Relaxed structures: Pm-3m Mg3NF3(100) on Im-3 IrAs3(100)

4 cells of Mg3NF3(100) on 1 of IrAs3(100), with [001] along [001]; the film is strained by +1.6% and +1.6% in the plane and −0.5% along its normal. The learned potential PET-MAD placed the film on the substrate, for up to three pairs of terminations. DFT then relaxed up to 6 Å on each side of the interface, with the rest of the substrate held and the rest of the film rigid, and the same atoms of each slab alone.

The interface (72 As, 60 F, 24 Ir, 60 Mg and 20 N atoms), relaxed in r2SCAN+rVV10:
236
Lattice="8.4924 0 0 0 8.4924 0 0 0 60.48" pbc="T T F"
As 1.118 2.925 7.23
As 7.367 2.917 7.226
As 3.045 8.484 8.582
As 5.441 8.483 8.575
As 4.245 5.404 8.88
As 4.245 3.113 8.968
Ir 2.13 2.113 9.37
Ir 6.36 2.111 9.368
Ir 2.17 6.413 9.471
Ir 6.319 6.414 9.471
As 8.49 1.237 10.181
As 1.257 4.259 10.195
As 7.232 4.261 10.194
As 8.491 7.278 10.182
As 3.011 1.284 11.499
As 5.48 1.284 11.499
As 3.004 7.226 11.505
As 5.486 7.225 11.505
As 1.282 4.242 12.684
As 7.21 4.243 12.683
As 0 1.233 12.766
As 0 7.26 12.766
Ir 2.123 2.123 13.596
Ir 6.369 2.123 13.596
Ir 2.123 6.369 13.596
Ir 6.369 6.369 13.596
As 4.246 3.013 14.426
As 4.246 5.479 14.426
As 2.953 0 14.486
As 5.539 0 14.486
As 1.233 2.953 15.719
As 7.26 2.953 15.719
As 1.233 5.539 15.719
As 7.26 5.539 15.719
As 2.953 0 16.952
As 5.539 0 16.952
As 4.246 3.013 17.012
As 4.246 5.479 17.012
Ir 2.123 2.123 17.843
Ir 6.369 2.123 17.843
Ir 2.123 6.369 17.843
Ir 6.369 6.369 17.843
As 0 1.233 18.673
As 1.293 4.246 18.733
As 7.199 4.246 18.733
As 0 7.26 18.673
As 3.013 1.293 19.966
As 5.479 1.293 19.966
As 3.013 7.199 19.966
As 5.479 7.199 19.966
As 1.293 4.246 21.199
As 7.199 4.246 21.199
As 0 1.233 21.259
As 0 7.26 21.259
Ir 2.123 2.123 22.089
Ir 6.369 2.123 22.089
Ir 2.123 6.369 22.089
Ir 6.369 6.369 22.089
As 4.246 3.013 22.919
As 4.246 5.479 22.919
As 2.953 0 22.979
As 5.539 0 22.979
As 1.233 2.953 24.212
As 7.26 2.953 24.212
As 1.233 5.539 24.212
As 7.26 5.539 24.212
As 2.953 0 25.445
As 5.539 0 25.445
As 4.246 3.013 25.505
As 4.246 5.479 25.505
Ir 2.123 2.123 26.335
Ir 6.369 2.123 26.335
Ir 2.123 6.369 26.335
Ir 6.369 6.369 26.335
As 0 1.217 27.17
As 1.287 4.247 27.243
As 7.205 4.247 27.243
As 0 7.25 27.176
As 3.001 1.268 28.448
As 5.491 1.267 28.448
As 3.005 7.203 28.447
As 5.487 7.203 28.447
As 1.259 4.209 29.712
As 7.232 4.209 29.712
As 0 1.197 29.759
As 0 7.258 29.771
Ir 2.155 2.056 30.478
Ir 6.337 2.056 30.478
Ir 2.127 6.367 30.573
Ir 6.364 6.367 30.573
As 4.246 5.343 30.875
As 4.246 3.059 31.063
As 2.965 0.004 31.542
As 5.527 0.004 31.542
As 1.389 5.28 32.634
As 7.101 5.28 32.634
Mg 2.157 8.197 34.126
Mg 6.331 8.197 34.127
F 8.49 8.098 34.318
N 2.077 6.003 34.426
N 6.412 6.002 34.425
F 4.244 3.899 34.527
Mg 4.244 5.957 34.454
F 4.245 7.994 34.548
Mg 4.244 1.69 34.598
Mg 2.091 3.7 34.617
Mg 6.398 3.7 34.616
N 2.124 1.679 34.671
N 6.365 1.679 34.671
Mg 8.49 1.698 34.676
Mg 8.491 6.122 34.755
F 8.491 3.804 34.903
F 4.244 5.944 36.529
Mg 2.138 1.508 36.693
Mg 6.35 1.508 36.693
F 8.49 1.549 36.73
F 4.244 1.614 36.713
F 2.181 3.915 36.652
F 6.307 3.914 36.652
Mg 2.173 5.959 36.678
Mg 6.316 5.959 36.678
F 8.49 6.011 36.687
F 2.119 7.957 36.725
F 6.369 7.957 36.725
Mg 2.125 3.768 38.727
Mg 6.364 3.768 38.727
F 8.49 3.777 38.725
N 2.122 1.643 38.768
Mg 4.244 1.649 38.773
N 6.366 1.643 38.768
Mg 8.49 1.644 38.769
F 4.244 3.774 38.753
N 2.132 5.889 38.768
Mg 4.244 5.887 38.798
N 6.356 5.89 38.768
Mg 8.49 5.893 38.774
Mg 2.119 8.005 38.788
F 4.244 8.004 38.783
Mg 6.369 8.005 38.788
F 8.49 8.002 38.809
Mg 2.121 1.635 40.854
F 4.244 1.635 40.854
Mg 6.367 1.635 40.854
F 8.49 1.635 40.854
F 2.121 3.758 40.854
F 6.367 3.758 40.854
Mg 2.121 5.881 40.854
F 4.244 5.881 40.854
Mg 6.367 5.881 40.854
F 8.49 5.881 40.854
F 2.121 8.005 40.854
F 6.367 8.005 40.854
N 2.121 1.635 42.933
Mg 4.244 1.635 42.933
N 6.367 1.635 42.933
Mg 8.49 1.635 42.933
Mg 2.121 3.758 42.933
F 4.244 3.758 42.933
Mg 6.367 3.758 42.933
F 8.49 3.758 42.933
N 2.121 5.881 42.933
Mg 4.244 5.881 42.933
N 6.367 5.881 42.933
Mg 8.49 5.881 42.933
Mg 2.121 8.005 42.933
F 4.244 8.005 42.933
Mg 6.367 8.005 42.933
F 8.49 8.005 42.933
Mg 2.121 1.635 45.012
F 4.244 1.635 45.012
Mg 6.367 1.635 45.012
F 8.49 1.635 45.012
F 2.121 3.758 45.012
F 6.367 3.758 45.012
Mg 2.121 5.881 45.012
F 4.244 5.881 45.012
Mg 6.367 5.881 45.012
F 8.49 5.881 45.012
F 2.121 8.005 45.012
F 6.367 8.005 45.012
N 2.121 1.635 47.092
Mg 4.244 1.635 47.092
N 6.367 1.635 47.092
Mg 8.49 1.635 47.092
Mg 2.121 3.758 47.092
F 4.244 3.758 47.092
Mg 6.367 3.758 47.092
F 8.49 3.758 47.092
N 2.121 5.881 47.092
Mg 4.244 5.881 47.092
N 6.367 5.881 47.092
Mg 8.49 5.881 47.092
Mg 2.121 8.005 47.092
F 4.244 8.005 47.092
Mg 6.367 8.005 47.092
F 8.49 8.005 47.092
Mg 2.12 1.633 49.171
F 4.241 1.635 49.173
Mg 6.367 1.633 49.171
F 8.488 1.635 49.173
F 2.12 3.757 49.173
F 6.366 3.757 49.173
Mg 2.12 5.88 49.171
F 4.241 5.881 49.173
Mg 6.367 5.88 49.171
F 8.488 5.881 49.173
F 2.12 8.003 49.173
F 6.366 8.003 49.173
N 2.117 1.633 51.245
N 6.363 1.633 51.245
F 4.24 3.758 51.243
F 8.486 3.758 51.243
N 2.117 5.879 51.245
N 6.363 5.879 51.245
F 4.24 8.004 51.243
F 8.486 8.004 51.243
Mg 4.24 1.632 51.275
Mg 8.486 1.632 51.275
Mg 2.113 3.756 51.275
Mg 6.359 3.756 51.275
Mg 4.24 5.878 51.275
Mg 8.486 5.878 51.275
Mg 2.113 8.002 51.275
Mg 6.359 8.002 51.275
Mg 2.118 1.63 53.286
Mg 6.364 1.63 53.286
Mg 2.118 5.876 53.286
Mg 6.364 5.876 53.286
F 4.239 1.634 53.355
F 8.485 1.634 53.355
F 2.114 3.758 53.356
F 6.36 3.758 53.356
F 4.239 5.88 53.355
F 8.485 5.88 53.355
F 2.114 8.004 53.356
F 6.36 8.004 53.356

The strained slab of Pm-3m Mg3NF3(100) alone (60 F, 60 Mg and 20 N atoms), relaxed in r2SCAN+rVV10:
140
Lattice="8.4924 0 0 0 8.4924 0 0 0 32" pbc="T T F"
F 4.239 3.669 6.534
F 8.485 3.669 6.535
F 4.239 7.916 6.534
F 8.485 7.915 6.534
N 2.116 1.546 6.723
Mg 4.239 1.547 6.708
N 6.362 1.546 6.723
Mg 8.486 1.546 6.708
Mg 2.116 3.669 6.708
Mg 6.362 3.669 6.708
N 2.116 5.792 6.724
Mg 4.239 5.792 6.708
N 6.362 5.792 6.724
Mg 8.485 5.793 6.708
Mg 2.116 7.915 6.708
Mg 6.362 7.916 6.708
Mg 2.117 1.547 8.807
F 4.24 1.546 8.803
Mg 6.363 1.547 8.807
F 8.487 1.547 8.803
F 2.115 3.67 8.803
F 6.363 3.67 8.803
Mg 2.117 5.793 8.807
F 4.24 5.793 8.802
Mg 6.363 5.793 8.807
F 8.486 5.792 8.803
F 2.117 7.916 8.803
F 6.362 7.916 8.803
N 2.119 1.547 10.891
Mg 4.242 1.548 10.893
N 6.365 1.547 10.891
Mg 8.488 1.547 10.893
Mg 2.117 3.671 10.893
F 4.241 3.67 10.89
Mg 6.365 3.671 10.893
F 8.487 3.671 10.889
N 2.118 5.794 10.891
Mg 4.242 5.793 10.893
N 6.365 5.794 10.891
Mg 8.488 5.794 10.893
Mg 2.119 7.917 10.893
F 4.241 7.917 10.889
Mg 6.364 7.917 10.893
F 8.488 7.917 10.89
Mg 2.12 1.548 12.977
F 4.243 1.548 12.977
Mg 6.366 1.548 12.977
F 8.489 1.548 12.977
F 2.12 3.671 12.977
F 6.366 3.671 12.977
Mg 2.12 5.795 12.977
F 4.243 5.795 12.977
Mg 6.366 5.795 12.977
F 8.489 5.795 12.977
F 2.12 7.918 12.977
F 6.366 7.918 12.977
N 2.12 1.548 15.057
Mg 4.243 1.548 15.057
N 6.366 1.548 15.057
Mg 8.489 1.548 15.057
Mg 2.12 3.671 15.057
F 4.243 3.671 15.057
Mg 6.366 3.671 15.057
F 8.489 3.671 15.057
N 2.12 5.795 15.057
Mg 4.243 5.795 15.057
N 6.366 5.795 15.057
Mg 8.489 5.795 15.057
Mg 2.12 7.918 15.057
F 4.243 7.918 15.057
Mg 6.366 7.918 15.057
F 8.489 7.918 15.057
Mg 2.12 1.548 17.136
F 4.243 1.548 17.136
Mg 6.366 1.548 17.136
F 8.489 1.548 17.136
F 2.12 3.671 17.136
F 6.366 3.671 17.136
Mg 2.12 5.795 17.136
F 4.243 5.795 17.136
Mg 6.366 5.795 17.136
F 8.489 5.795 17.136
F 2.12 7.918 17.136
F 6.366 7.918 17.136
N 2.12 1.548 19.215
Mg 4.243 1.548 19.215
N 6.366 1.548 19.215
Mg 8.489 1.548 19.215
Mg 2.12 3.671 19.215
F 4.243 3.671 19.215
Mg 6.366 3.671 19.215
F 8.489 3.671 19.215
N 2.12 5.795 19.215
Mg 4.243 5.795 19.215
N 6.366 5.795 19.215
Mg 8.489 5.795 19.215
Mg 2.12 7.918 19.215
F 4.243 7.918 19.215
Mg 6.366 7.918 19.215
F 8.489 7.918 19.215
Mg 2.119 1.546 21.294
F 4.24 1.548 21.297
Mg 6.365 1.546 21.294
F 8.486 1.548 21.297
F 2.119 3.67 21.297
F 6.365 3.67 21.297
Mg 2.119 5.793 21.294
F 4.24 5.794 21.297
Mg 6.365 5.793 21.294
F 8.486 5.794 21.297
F 2.119 7.916 21.297
F 6.365 7.916 21.297
N 2.116 1.546 23.369
Mg 4.238 1.545 23.398
N 6.362 1.546 23.369
Mg 8.485 1.545 23.398
Mg 2.112 3.669 23.398
F 4.239 3.671 23.366
Mg 6.358 3.669 23.398
F 8.485 3.671 23.366
N 2.116 5.792 23.369
Mg 4.238 5.791 23.398
N 6.362 5.792 23.369
Mg 8.485 5.791 23.398
Mg 2.112 7.915 23.398
F 4.239 7.917 23.366
Mg 6.358 7.915 23.398
F 8.485 7.917 23.366
Mg 2.117 1.543 25.41
Mg 6.363 1.543 25.41
Mg 2.117 5.789 25.41
Mg 6.363 5.789 25.41
F 4.238 1.547 25.478
F 8.484 1.547 25.478
F 2.112 3.671 25.48
F 6.359 3.671 25.48
F 4.238 5.793 25.478
F 8.484 5.793 25.478
F 2.112 7.917 25.48
F 6.359 7.917 25.48

The interface (72 As, 60 F, 24 Ir, 60 Mg and 20 N atoms), relaxed in r2SCAN+rVV10:
236
Lattice="8.4924 0 0 0 8.4924 0 0 0 60.48" pbc="T T F"
As 1.118 2.925 7.006
As 7.367 2.917 7.002
As 3.045 8.484 8.358
As 5.441 8.483 8.351
As 4.245 3.113 8.744
As 4.245 5.404 8.655
Ir 2.13 2.113 9.146
Ir 6.36 2.111 9.144
Ir 2.17 6.413 9.247
Ir 6.319 6.414 9.247
As 8.49 1.237 9.957
As 1.257 4.259 9.971
As 7.232 4.261 9.97
As 8.491 7.278 9.958
As 3.011 1.284 11.275
As 5.48 1.284 11.275
As 3.004 7.226 11.281
As 5.486 7.225 11.281
As 0 1.233 12.542
As 1.282 4.242 12.46
As 7.21 4.243 12.459
As 0 7.26 12.542
Ir 2.123 2.123 13.372
Ir 6.369 2.123 13.372
Ir 2.123 6.369 13.372
Ir 6.369 6.369 13.372
As 4.246 3.013 14.202
As 4.246 5.479 14.202
As 2.953 0 14.262
As 5.539 0 14.262
As 1.233 2.953 15.495
As 7.26 2.953 15.495
As 1.233 5.539 15.495
As 7.26 5.539 15.495
As 2.953 0 16.728
As 5.539 0 16.728
As 4.246 3.013 16.788
As 4.246 5.479 16.788
Ir 2.123 2.123 17.618
Ir 6.369 2.123 17.618
Ir 2.123 6.369 17.618
Ir 6.369 6.369 17.618
As 0 1.233 18.449
As 0 7.26 18.449
As 1.293 4.246 18.509
As 7.199 4.246 18.509
As 3.013 1.293 19.742
As 5.479 1.293 19.742
As 3.013 7.199 19.742
As 5.479 7.199 19.742
As 0 1.233 21.035
As 1.293 4.246 20.974
As 7.199 4.246 20.974
As 0 7.26 21.035
Ir 2.123 2.123 21.865
Ir 6.369 2.123 21.865
Ir 2.123 6.369 21.865
Ir 6.369 6.369 21.865
As 4.246 3.013 22.695
As 4.246 5.479 22.695
As 2.953 0 22.755
As 5.539 0 22.755
As 1.233 2.953 23.988
As 7.26 2.953 23.988
As 1.233 5.539 23.988
As 7.26 5.539 23.988
As 2.953 0 25.221
As 5.539 0 25.221
As 4.246 3.013 25.281
As 4.246 5.479 25.281
Ir 2.123 2.123 26.111
Ir 6.369 2.123 26.111
Ir 2.123 6.369 26.111
Ir 6.369 6.369 26.111
As 1.283 4.246 26.906
As 7.21 4.246 26.906
As 0 1.228 27
As 0 7.266 26.998
As 2.998 1.292 28.256
As 5.495 1.291 28.256
As 2.998 7.206 28.253
As 5.494 7.205 28.253
As 1.261 4.248 29.352
As 7.232 4.247 29.352
As 0.002 1.23 29.641
As 8.491 7.267 29.639
Ir 2.124 2.166 30.348
Ir 6.371 2.164 30.348
Ir 2.121 6.333 30.349
Ir 6.37 6.332 30.349
As 4.248 3.116 30.812
As 4.245 5.381 30.81
As 2.968 0.003 31.266
As 5.525 0.002 31.269
As 1.237 4.271 31.894
As 7.253 4.271 31.895
Mg 2.106 0.029 34.548
F 4.233 0.03 34.498
Mg 6.361 0.029 34.547
F 8.48 0.03 34.487
F 2.121 2.144 34.521
F 6.346 2.145 34.52
F 4.234 4.275 34.513
F 2.121 6.406 34.52
F 6.346 6.405 34.52
Mg 2.154 4.274 34.579
Mg 6.314 4.274 34.579
F 8.48 4.275 34.567
N 2.11 0.029 36.606
Mg 4.234 0.029 36.578
N 6.357 0.029 36.605
Mg 8.48 0.029 36.573
Mg 2.11 2.149 36.584
Mg 6.357 2.149 36.584
F 4.234 2.152 36.63
F 8.48 2.152 36.628
N 2.117 4.276 36.621
Mg 4.234 4.276 36.61
N 6.351 4.276 36.621
Mg 8.48 4.276 36.598
Mg 2.11 6.402 36.584
F 4.234 6.399 36.629
Mg 6.357 6.402 36.584
F 8.48 6.399 36.628
Mg 2.11 0.03 38.685
F 4.234 0.03 38.689
Mg 6.357 0.03 38.685
F 8.48 0.029 38.688
F 2.11 2.152 38.693
F 6.357 2.152 38.692
Mg 2.109 4.276 38.692
F 4.234 4.276 38.699
Mg 6.358 4.276 38.692
F 8.48 4.276 38.694
F 2.109 6.4 38.693
F 6.357 6.4 38.692
N 2.11 0.03 40.774
Mg 4.233 0.03 40.774
N 6.356 0.03 40.774
Mg 8.48 0.03 40.774
Mg 2.11 2.153 40.774
F 4.233 2.153 40.774
Mg 6.356 2.153 40.774
F 8.48 2.153 40.774
N 2.11 4.276 40.774
Mg 4.233 4.276 40.774
N 6.356 4.276 40.774
Mg 8.48 4.276 40.774
Mg 2.11 6.399 40.774
F 4.233 6.399 40.774
Mg 6.356 6.399 40.774
F 8.48 6.399 40.774
Mg 2.11 0.03 42.853
F 4.233 0.03 42.853
Mg 6.356 0.03 42.853
F 8.48 0.03 42.853
F 2.11 2.153 42.853
F 6.356 2.153 42.853
Mg 2.11 4.276 42.853
F 4.233 4.276 42.853
Mg 6.356 4.276 42.853
F 8.48 4.276 42.853
F 2.11 6.399 42.853
F 6.356 6.399 42.853
N 2.11 0.03 44.932
Mg 4.233 0.03 44.932
N 6.356 0.03 44.932
Mg 8.48 0.03 44.932
Mg 2.11 2.153 44.932
F 4.233 2.153 44.932
Mg 6.356 2.153 44.932
F 8.48 2.153 44.932
N 2.11 4.276 44.932
Mg 4.233 4.276 44.932
N 6.356 4.276 44.932
Mg 8.48 4.276 44.932
Mg 2.11 6.399 44.932
F 4.233 6.399 44.932
Mg 6.356 6.399 44.932
F 8.48 6.399 44.932
Mg 2.11 0.03 47.012
F 4.233 0.03 47.012
Mg 6.356 0.03 47.012
F 8.48 0.03 47.012
F 2.11 2.153 47.012
F 6.356 2.153 47.012
Mg 2.11 4.276 47.012
F 4.233 4.276 47.012
Mg 6.356 4.276 47.012
F 8.48 4.276 47.012
F 2.11 6.399 47.012
F 6.356 6.399 47.012
N 2.11 0.029 49.089
Mg 4.233 0.029 49.098
N 6.356 0.029 49.089
Mg 8.479 0.029 49.098
Mg 2.111 2.152 49.098
F 4.232 2.153 49.089
Mg 6.357 2.152 49.098
F 8.478 2.153 49.089
N 2.11 4.275 49.089
Mg 4.233 4.275 49.098
N 6.356 4.275 49.089
Mg 8.479 4.275 49.098
Mg 2.111 6.398 49.098
F 4.232 6.4 49.089
Mg 6.357 6.398 49.098
F 8.478 6.4 49.089
Mg 2.106 0.026 51.183
F 4.232 0.027 51.176
Mg 6.352 0.026 51.183
F 8.478 0.027 51.176
F 2.105 2.15 51.176
F 6.351 2.15 51.176
Mg 2.106 4.272 51.183
F 4.232 4.274 51.176
Mg 6.352 4.272 51.183
F 8.478 4.274 51.176
F 2.105 6.397 51.176
F 6.351 6.397 51.176
N 2.105 0.027 53.265
Mg 4.229 0.027 53.29
N 6.352 0.027 53.265
Mg 8.475 0.027 53.29
Mg 2.105 2.15 53.289
Mg 6.352 2.15 53.289
N 2.105 4.273 53.265
Mg 4.229 4.273 53.29
N 6.352 4.273 53.265
Mg 8.475 4.273 53.29
Mg 2.105 6.396 53.289
Mg 6.352 6.396 53.289
F 4.228 2.151 53.47
F 8.475 2.151 53.47
F 4.228 6.397 53.47
F 8.475 6.397 53.47

The strained slab of Pm-3m Mg3NF3(100) alone (60 F, 60 Mg and 20 N atoms), relaxed in r2SCAN+rVV10:
140
Lattice="8.4924 0 0 0 8.4924 0 0 0 32" pbc="T T F"
F 4.233 0.036 6.505
F 8.479 0.036 6.505
F 2.11 2.16 6.505
F 6.356 2.16 6.505
F 4.233 4.282 6.505
F 8.479 4.282 6.505
F 2.11 6.406 6.505
F 6.356 6.406 6.505
Mg 2.111 0.036 6.6
Mg 6.357 0.036 6.6
Mg 2.111 4.282 6.6
Mg 6.357 4.282 6.6
N 2.111 0.036 8.625
Mg 4.234 0.036 8.604
N 6.357 0.036 8.625
Mg 8.48 0.036 8.604
Mg 2.11 2.16 8.605
F 4.234 2.16 8.629
Mg 6.357 2.16 8.605
F 8.48 2.16 8.629
N 2.111 4.283 8.625
Mg 4.234 4.282 8.604
N 6.357 4.283 8.625
Mg 8.48 4.282 8.604
Mg 2.11 6.406 8.605
F 4.234 6.406 8.629
Mg 6.357 6.406 8.605
F 8.48 6.406 8.629
Mg 2.111 0.037 10.704
F 4.235 0.037 10.696
Mg 6.358 0.037 10.704
F 8.481 0.037 10.696
F 2.111 2.16 10.696
F 6.357 2.16 10.696
Mg 2.111 4.283 10.704
F 4.235 4.283 10.696
Mg 6.358 4.283 10.704
F 8.481 4.283 10.696
F 2.111 6.406 10.696
F 6.357 6.406 10.696
N 2.113 0.037 12.784
Mg 4.236 0.037 12.784
N 6.359 0.037 12.784
Mg 8.482 0.037 12.784
Mg 2.113 2.161 12.784
F 4.236 2.161 12.784
Mg 6.359 2.161 12.784
F 8.482 2.161 12.784
N 2.113 4.284 12.784
Mg 4.236 4.284 12.784
N 6.359 4.284 12.784
Mg 8.482 4.284 12.784
Mg 2.113 6.407 12.784
F 4.236 6.407 12.784
Mg 6.359 6.407 12.784
F 8.482 6.407 12.784
Mg 2.113 0.037 14.863
F 4.236 0.037 14.863
Mg 6.359 0.037 14.863
F 8.482 0.037 14.863
F 2.113 2.161 14.863
F 6.359 2.161 14.863
Mg 2.113 4.284 14.863
F 4.236 4.284 14.863
Mg 6.359 4.284 14.863
F 8.482 4.284 14.863
F 2.113 6.407 14.863
F 6.359 6.407 14.863
N 2.113 0.037 16.942
Mg 4.236 0.037 16.942
N 6.359 0.037 16.942
Mg 8.482 0.037 16.942
Mg 2.113 2.161 16.942
F 4.236 2.161 16.942
Mg 6.359 2.161 16.942
F 8.482 2.161 16.942
N 2.113 4.284 16.942
Mg 4.236 4.284 16.942
N 6.359 4.284 16.942
Mg 8.482 4.284 16.942
Mg 2.113 6.407 16.942
F 4.236 6.407 16.942
Mg 6.359 6.407 16.942
F 8.482 6.407 16.942
Mg 2.113 0.037 19.022
F 4.236 0.037 19.022
Mg 6.359 0.037 19.022
F 8.482 0.037 19.022
F 2.113 2.161 19.022
F 6.359 2.161 19.022
Mg 2.113 4.284 19.022
F 4.236 4.284 19.022
Mg 6.359 4.284 19.022
F 8.482 4.284 19.022
F 2.113 6.407 19.022
F 6.359 6.407 19.022
N 2.113 0.036 21.1
Mg 4.235 0.036 21.108
N 6.359 0.036 21.1
Mg 8.482 0.036 21.108
Mg 2.114 2.159 21.108
F 4.235 2.161 21.099
Mg 6.36 2.159 21.108
F 8.481 2.161 21.099
N 2.113 4.282 21.1
Mg 4.235 4.282 21.108
N 6.359 4.282 21.1
Mg 8.482 4.282 21.108
Mg 2.114 6.405 21.108
F 4.235 6.407 21.099
Mg 6.36 6.405 21.108
F 8.481 6.407 21.099
Mg 2.108 0.034 23.193
F 4.234 0.035 23.186
Mg 6.354 0.034 23.193
F 8.48 0.035 23.186
F 2.107 2.158 23.187
F 6.354 2.158 23.187
Mg 2.108 4.28 23.193
F 4.234 4.281 23.186
Mg 6.354 4.28 23.193
F 8.48 4.281 23.186
F 2.107 6.404 23.187
F 6.354 6.404 23.187
N 2.108 0.034 25.275
Mg 4.231 0.035 25.3
N 6.354 0.034 25.275
Mg 8.477 0.035 25.3
Mg 2.108 2.157 25.299
Mg 6.354 2.157 25.299
N 2.108 4.281 25.275
Mg 4.231 4.281 25.3
N 6.354 4.281 25.275
Mg 8.477 4.281 25.3
Mg 2.108 6.403 25.299
Mg 6.354 6.403 25.299
F 4.231 2.159 25.48
F 8.477 2.159 25.48
F 4.231 6.405 25.48
F 8.477 6.405 25.48
